Relaxed structures: P-31m Li2ZrF6(10-11) on Pnna BiTaO4(110)

2 cells of Li2ZrF6(10-11) on 1 of BiTaO4(110), with [1-210] along [001]; the film is strained by +4.0% and +1.2% in the plane and −1.0% along its normal. The learned potential PET-MAD placed the film on the substrate, for up to three pairs of terminations. DFT then relaxed up to 6 Å on each side of the interface, with the rest of the substrate held and the rest of the film rigid, and the same atoms of each slab alone.

The interface (16 Bi, 72 F, 24 Li, 64 O, 16 Ta and 12 Zr atoms), relaxed in r2SCAN+rVV10:
204
Lattice="4.963 0 0 0 13.0361 0 0 0 53.76" pbc="T T F"
O 0.334 6.961 6.523
O 2.072 4.625 7.219
O 2.77 7.679 7.362
Bi 4.545 8.728 7.389
Ta 1.546 6.361 7.845
O 0.625 11.393 7.997
Bi 1.244 3.184 8.461
O 0.175 4.949 9.042
O 0.463 7.678 8.985
O 2.142 0.594 9.474
O 2.547 6.124 9.591
Ta 1.276 11.922 9.563
O 2.867 3.329 9.772
O 2.461 10.623 10.166
Ta 3.781 5.035 10.489
O 4.802 12.246 10.749
O 4.729 9.516 10.813
Bi 3.473 1.336 10.993
Bi 1.174 8.025 11.077
O 4.954 3.727 11.536
O 4.562 6.509 11.467
Ta 3.732 10.768 11.804
O 2.549 4.847 12.094
O 2.762 12.544 12.2
O 1.992 2.017 12.4
O 2.492 9.656 12.71
Ta 1.241 3.767 12.973
O 0.035 10.879 13.225
O 0.438 8.123 13.33
Bi 1.36 0.178 13.662
Bi 3.842 6.696 13.662
O 0.438 5.269 13.994
O 0.035 2.512 14.099
Ta 1.241 9.624 14.351
O 2.446 3.675 14.656
O 2.043 11.361 14.882
O 2.92 0.813 14.983
O 2.517 8.499 15.208
Ta 3.722 2.55 15.513
O 4.928 9.662 15.765
O 4.525 6.905 15.87
Bi 1.121 5.478 16.202
Bi 3.603 11.996 16.202
O 4.525 4.051 16.535
O 4.928 1.295 16.639
Ta 3.722 8.407 16.892
O 2.517 2.458 17.197
O 2.92 10.144 17.422
O 2.043 12.631 17.523
O 2.446 7.281 17.748
Ta 1.241 1.332 18.053
O 0.035 8.444 18.306
O 0.438 5.688 18.41
Bi 3.842 4.261 18.743
Bi 1.36 10.779 18.743
O 0.438 2.834 19.075
O 0.035 0.077 19.179
Ta 1.241 7.189 19.432
O 2.446 1.24 19.737
O 2.043 8.927 19.962
O 2.92 11.414 20.063
O 2.517 6.064 20.288
Ta 3.722 0.115 20.593
O 4.928 7.227 20.846
O 4.525 4.471 20.951
Bi 1.121 3.043 21.283
Bi 3.603 9.562 21.283
O 4.525 1.616 21.615
O 4.928 11.896 21.72
Ta 3.712 5.951 21.986
O 2.459 0.082 22.252
O 2.947 7.723 22.533
O 2.305 10.29 22.826
O 2.422 4.894 22.877
Ta 1.238 11.964 23.108
O 0.363 3.261 23.448
O 0.027 6.028 23.403
Bi 3.805 1.791 23.848
Bi 1.458 8.223 23.951
O 0.067 10.441 23.97
O 0.212 0.171 24.201
Ta 1.131 4.698 24.556
O 2.409 12.088 24.868
O 2.011 6.403 25.166
Ta 3.672 10.735 25.218
O 2.368 3.51 25.302
O 2.863 9.042 25.433
O 4.756 4.765 25.949
O 4.579 2.03 25.951
Bi 0.902 0.398 26.626
Bi 3.528 6.625 26.7
O 4.582 11.259 26.675
Ta 3.495 3.279 27.068
O 2.222 1.976 27.6
O 2.709 4.983 27.633
F 1.64 7.683 27.96
F 4.29 0.408 28.141
O 4.337 3.035 28.686
F 1.696 12.901 28.967
F 4.131 6.922 29.052
F 0.029 9.623 29.491
Li 2.874 4.798 29.574
Li 0.441 11.651 29.581
Zr 3.127 1.292 29.654
Zr 0.825 7.784 29.853
F 2.095 3.047 29.96
F 1.5 5.92 30.117
F 3.849 12.338 30.26
Li 0.372 3.562 30.356
F 2.451 8.715 30.605
Li 3.16 10.638 30.639
F 4.707 1.806 30.831
F 3.948 4.702 31.134
F 1.441 11.223 31.157
F 2.297 1.029 31.535
F 4.909 7.682 31.662
F 4.03 10.263 32.245
F 1.448 3.794 32.313
Li 0.728 1.818 32.454
Li 3.205 8.417 32.481
F 2.382 6.522 32.742
F 4.869 12.997 32.844
Zr 3.132 4.628 33.006
Zr 0.706 11.166 33.047
F 3.933 2.788 33.217
F 1.529 9.31 33.214
Li 3.179 0.896 33.392
Li 0.699 7.373 33.501
F 4.766 5.567 33.794
F 2.356 12.056 33.787
F 1.504 1.724 34.256
F 3.986 8.242 34.256
F 2.335 4.559 34.858
F 4.817 11.077 34.858
F 4.005 0.756 35.298
F 1.523 7.274 35.298
Li 0.673 5.409 35.586
Li 3.154 11.927 35.586
F 4.825 3.493 35.88
F 2.344 10.011 35.88
Zr 0.678 1.646 36.104
Zr 3.16 8.164 36.104
F 3.98 6.318 36.329
F 1.498 12.836 36.329
Li 3.166 4.404 36.621
Li 0.684 10.922 36.621
F 2.32 2.531 36.907
F 4.801 9.049 36.907
F 1.504 5.25 37.349
F 3.986 11.768 37.349
F 4.817 1.566 37.95
F 2.335 8.084 37.95
F 4.005 4.281 38.391
F 1.523 10.799 38.391
Li 3.154 2.416 38.679
Li 0.673 8.934 38.679
F 2.344 0.5 38.973
F 4.825 7.018 38.973
Zr 0.678 5.171 39.196
Zr 3.16 11.689 39.196
F 1.498 3.325 39.422
F 3.98 9.843 39.422
Li 0.684 1.411 39.713
Li 3.166 7.929 39.713
F 2.32 6.056 39.999
F 4.801 12.574 39.999
F 3.986 2.257 40.441
F 1.504 8.775 40.441
F 4.817 5.092 41.043
F 2.335 11.61 41.043
F 1.51 1.276 41.496
F 3.992 7.794 41.496
Li 3.161 5.937 41.833
Li 0.679 12.455 41.833
F 2.327 4.044 42.067
F 4.808 10.562 42.067
Zr 3.132 2.202 42.265
Zr 0.651 8.72 42.265
F 3.948 0.362 42.545
F 1.466 6.88 42.545
Li 0.676 5.008 42.87
Li 3.157 11.526 42.87
F 4.781 3.067 43.068
F 2.3 9.585 43.068
F 3.98 5.731 43.597
F 1.498 12.249 43.597
F 2.333 2.135 44.145
F 4.814 8.653 44.145
F 1.573 4.76 44.628
F 4.055 11.278 44.628
Li 0.631 2.973 44.756
Li 3.113 9.491 44.756
F 4.942 1.049 45.272
F 2.46 7.567 45.272
Zr 3.223 5.636 45.532
Zr 0.741 12.154 45.532
Li 3.283 1.677 45.708
F 4.029 3.738 45.69
Li 0.801 8.195 45.708
F 1.548 10.256 45.69
F 2.323 0.164 46.172
F 4.804 6.682 46.172
F 2.368 5.404 47.227
F 4.85 11.922 47.227

The strained slab of P-31m Li2ZrF6(10-11) alone (72 F, 24 Li and 12 Zr atoms), relaxed in r2SCAN+rVV10:
108
Lattice="4.963 0 0 0 13.0361 0 0 0 33.6" pbc="T T F"
F 3.926 1.408 7.221
F 1.445 7.926 7.221
F 1.507 0.177 8.301
F 3.988 6.695 8.301
Li 3.041 5.162 8.729
Li 0.56 11.68 8.729
F 2.294 3.094 8.783
F 4.776 9.612 8.783
Zr 3.104 1.201 8.933
Zr 0.622 7.719 8.933
F 1.388 5.794 9.185
F 3.87 12.312 9.185
Li 0.725 3.862 9.697
Li 3.207 10.38 9.697
F 4.76 2.068 9.827
F 2.278 8.586 9.827
F 3.984 4.701 10.303
F 1.503 11.219 10.303
F 2.345 1.105 10.867
F 4.827 7.623 10.867
F 1.536 3.768 11.387
F 4.018 10.286 11.387
Li 0.682 1.823 11.591
Li 3.163 8.341 11.591
F 2.375 6.475 11.906
F 4.856 12.993 11.906
Zr 3.187 4.631 12.183
Zr 0.705 11.149 12.183
F 3.994 2.79 12.39
F 1.513 9.308 12.39
Li 3.16 0.896 12.623
Li 0.678 7.414 12.623
F 4.811 5.553 12.954
F 2.329 12.071 12.954
F 1.504 1.738 13.407
F 3.985 8.256 13.407
F 2.335 4.573 14.009
F 4.817 11.091 14.009
F 4.005 0.769 14.449
F 1.523 7.288 14.449
Li 0.673 5.423 14.737
Li 3.154 11.941 14.737
F 4.825 3.507 15.031
F 2.343 10.025 15.031
Zr 0.678 1.66 15.255
Zr 3.16 8.178 15.255
F 3.979 6.332 15.48
F 1.498 12.85 15.48
Li 3.165 4.418 15.772
Li 0.684 10.936 15.772
F 2.319 2.544 16.058
F 4.801 9.063 16.058
F 1.504 5.263 16.5
F 3.985 11.781 16.5
F 4.817 1.58 17.102
F 2.335 8.098 17.102
F 4.005 4.295 17.542
F 1.523 10.813 17.542
Li 3.154 2.43 17.83
Li 0.673 8.948 17.83
F 2.343 0.514 18.124
F 4.825 7.032 18.124
Zr 0.678 5.185 18.347
Zr 3.16 11.703 18.347
F 1.498 3.339 18.573
F 3.979 9.857 18.573
Li 0.684 1.425 18.864
Li 3.165 7.943 18.864
F 2.319 6.07 19.15
F 4.801 12.588 19.15
F 3.985 2.271 19.592
F 1.504 8.789 19.592
F 4.817 5.105 20.194
F 2.335 11.623 20.194
F 1.51 1.29 20.647
F 3.991 7.808 20.647
Li 3.161 5.95 20.984
Li 0.679 12.469 20.984
F 2.326 4.057 21.218
F 4.808 10.575 21.218
Zr 3.132 2.216 21.416
Zr 0.651 8.734 21.416
F 3.948 0.376 21.696
F 1.466 6.894 21.696
Li 0.676 5.022 22.021
Li 3.157 11.54 22.021
F 4.781 3.081 22.218
F 2.3 9.599 22.218
F 3.979 5.744 22.748
F 1.498 12.262 22.748
F 2.332 2.148 23.296
F 4.814 8.666 23.296
F 1.573 4.774 23.779
F 4.055 11.292 23.779
Li 0.631 2.986 23.907
Li 3.113 9.505 23.907
F 4.941 1.063 24.423
F 2.46 7.581 24.423
Zr 3.222 5.65 24.683
Zr 0.741 12.168 24.683
F 4.029 3.752 24.841
F 1.547 10.27 24.841
Li 3.283 1.691 24.859
Li 0.801 8.209 24.859
F 2.322 0.178 25.323
F 4.804 6.696 25.323
F 2.368 5.417 26.379
F 4.85 11.936 26.379

The interface (16 Bi, 72 F, 24 Li, 64 O, 16 Ta and 12 Zr atoms), relaxed in r2SCAN+rVV10:
204
Lattice="4.963 0 0 0 13.0361 0 0 0 53.76" pbc="T T F"
O 2.699 7.622 6.915
O 1.837 4.82 7.04
Ta 1.718 6.536 7.901
O 0.59 10.861 8.183
Bi 1.26 3.216 8.272
Bi 3.981 9.536 8.535
O 4.832 0.602 8.566
O 0.462 7.761 8.739
O 0.269 4.903 9.134
Ta 0.97 12.399 9.282
O 2.769 6.319 9.428
O 2.27 0.746 9.487
O 2.888 3.443 9.608
O 2.76 11.019 9.962
Ta 3.812 4.973 10.429
O 4.611 9.429 10.672
Bi 3.621 1.362 10.883
O 0.124 12.275 10.936
Bi 1.114 7.976 11.056
O 4.537 6.524 11.415
O 4.842 3.748 11.544
Ta 3.657 10.896 11.721
O 2.443 4.932 11.95
O 2.884 12.613 12.232
O 2 2.073 12.283
O 2.445 9.701 12.561
Ta 1.241 3.767 12.889
O 0.035 10.879 13.141
O 0.438 8.123 13.246
Bi 1.36 0.178 13.578
Bi 3.842 6.696 13.578
O 0.438 5.269 13.911
O 0.035 2.512 14.015
Ta 1.241 9.624 14.268
O 2.446 3.675 14.573
O 2.043 11.361 14.798
O 2.92 0.813 14.899
O 2.517 8.499 15.124
Ta 3.722 2.55 15.429
O 4.928 9.662 15.682
O 4.525 6.905 15.786
Bi 1.121 5.478 16.119
Bi 3.603 11.996 16.119
O 4.525 4.051 16.451
O 4.928 1.295 16.555
Ta 3.722 8.407 16.808
O 2.517 2.458 17.113
O 2.92 10.144 17.338
O 2.043 12.631 17.439
O 2.446 7.281 17.665
Ta 1.241 1.332 17.969
O 0.035 8.444 18.222
O 0.438 5.688 18.326
Bi 3.842 4.261 18.659
Bi 1.36 10.779 18.659
O 0.438 2.834 18.991
O 0.035 0.077 19.096
Ta 1.241 7.189 19.348
O 2.446 1.24 19.653
O 2.043 8.927 19.879
O 2.92 11.414 19.979
O 2.517 6.064 20.205
Ta 3.722 0.115 20.51
O 4.928 7.227 20.762
O 4.525 4.471 20.867
Bi 1.121 3.043 21.199
Bi 3.603 9.562 21.199
O 4.525 1.616 21.532
O 4.928 11.896 21.636
Ta 3.68 5.97 21.858
O 2.495 0.01 22.218
O 2.915 7.734 22.4
O 2.067 10.237 22.539
O 2.42 4.856 22.717
Ta 1.255 11.941 23.066
O 0.014 6.029 23.233
O 0.382 3.3 23.352
Bi 1.322 8.353 23.691
Bi 3.829 1.885 23.788
O 0.394 0.356 24.105
O 0.052 10.607 24.283
Ta 1.144 4.841 24.373
O 1.951 6.546 24.87
O 2.413 11.823 24.891
O 2.719 9.089 25.111
O 2.423 3.606 25.172
O 4.814 4.868 25.731
Ta 3.797 10.712 25.668
O 4.54 2.133 25.885
Bi 1.009 0.613 26.253
Bi 3.255 7.288 26.458
Ta 3.517 3.782 26.799
O 4.547 12.145 26.762
O 4.224 9.461 27.133
O 2.602 5.288 27.373
F 1.357 8.018 27.378
O 2.627 2.358 27.722
F 4.788 3.973 28.263
F 0.699 0.905 28.724
F 3.442 7.44 28.794
Li 4.688 12.338 28.938
Zr 0.047 8.735 29.067
Li 2.314 5.864 29.214
F 4.201 10.607 29.389
F 3.104 0.028 29.576
Zr 2.319 1.939 29.625
F 0.826 6.884 29.617
F 1.755 3.866 29.78
F 1.709 9.603 29.825
Li 4.948 4.599 30.108
Li 2.53 11.3 30.194
F 4.066 2.612 30.385
F 3.372 5.545 30.798
F 0.828 12.119 30.78
F 4.272 8.589 31.005
F 1.498 1.754 31.47
F 0.764 4.642 31.941
F 3.293 11.079 31.883
Li 2.593 9.159 31.975
Li 4.885 2.632 32.161
F 1.742 7.327 32.326
F 4.08 0.717 32.399
Zr 2.485 5.448 32.621
Zr 0.015 11.94 32.624
F 0.836 10.087 32.738
F 3.252 3.575 32.819
Li 0.055 8.207 32.994
Li 2.443 1.649 33.159
F 4.105 6.386 33.408
F 1.616 12.848 33.454
F 0.828 2.529 33.861
F 3.31 9.047 33.861
F 1.66 5.364 34.462
F 4.141 11.882 34.462
F 3.329 1.56 34.903
F 0.848 8.078 34.903
Li 4.96 6.213 35.191
Li 2.478 12.732 35.191
F 4.149 4.298 35.485
F 1.668 10.816 35.485
Zr 0.003 2.45 35.708
Zr 2.484 8.968 35.708
F 0.822 0.604 35.934
F 3.304 7.122 35.934
Li 2.49 5.208 36.225
Li 0.008 11.726 36.225
F 1.644 3.335 36.511
F 4.125 9.853 36.511
F 0.828 6.054 36.953
F 3.31 12.572 36.953
F 4.141 2.371 37.555
F 1.66 8.889 37.555
F 3.329 5.085 37.995
F 0.848 11.603 37.995
Li 2.478 3.221 38.283
Li 4.96 9.739 38.283
F 1.668 1.305 38.577
F 4.149 7.823 38.577
Zr 0.003 5.976 38.801
Zr 2.484 12.494 38.801
F 0.822 4.13 39.026
F 3.304 10.648 39.026
Li 0.008 2.215 39.318
Li 2.49 8.733 39.318
F 4.125 0.342 39.604
F 1.644 6.86 39.604
F 3.31 3.061 40.046
F 0.828 9.579 40.046
F 4.141 5.896 40.648
F 1.66 12.414 40.648
F 0.834 2.08 41.101
F 3.316 8.598 41.101
Li 0.004 0.223 41.438
Li 2.485 6.741 41.438
F 1.651 4.848 41.671
F 4.132 11.366 41.671
Zr 2.456 3.006 41.87
Zr 4.938 9.525 41.87
F 3.272 1.167 42.149
F 0.791 7.685 42.149
Li 0 5.812 42.474
Li 2.482 12.33 42.474
F 4.105 3.872 42.672
F 1.624 10.39 42.672
F 0.822 0.017 43.202
F 3.304 6.535 43.202
F 1.657 2.939 43.75
F 4.138 9.457 43.75
F 0.898 5.565 44.232
F 3.379 12.083 44.232
Li 4.918 3.777 44.36
Li 2.437 10.295 44.36
F 4.266 1.853 44.877
F 1.784 8.371 44.877
Zr 2.547 6.44 45.136
Zr 0.065 12.958 45.136
Li 2.607 2.482 45.312
F 3.353 4.542 45.294
Li 0.126 9 45.312
F 0.872 11.06 45.294
F 1.647 0.968 45.776
F 4.128 7.487 45.776
F 1.693 6.208 46.832
F 4.174 12.726 46.832
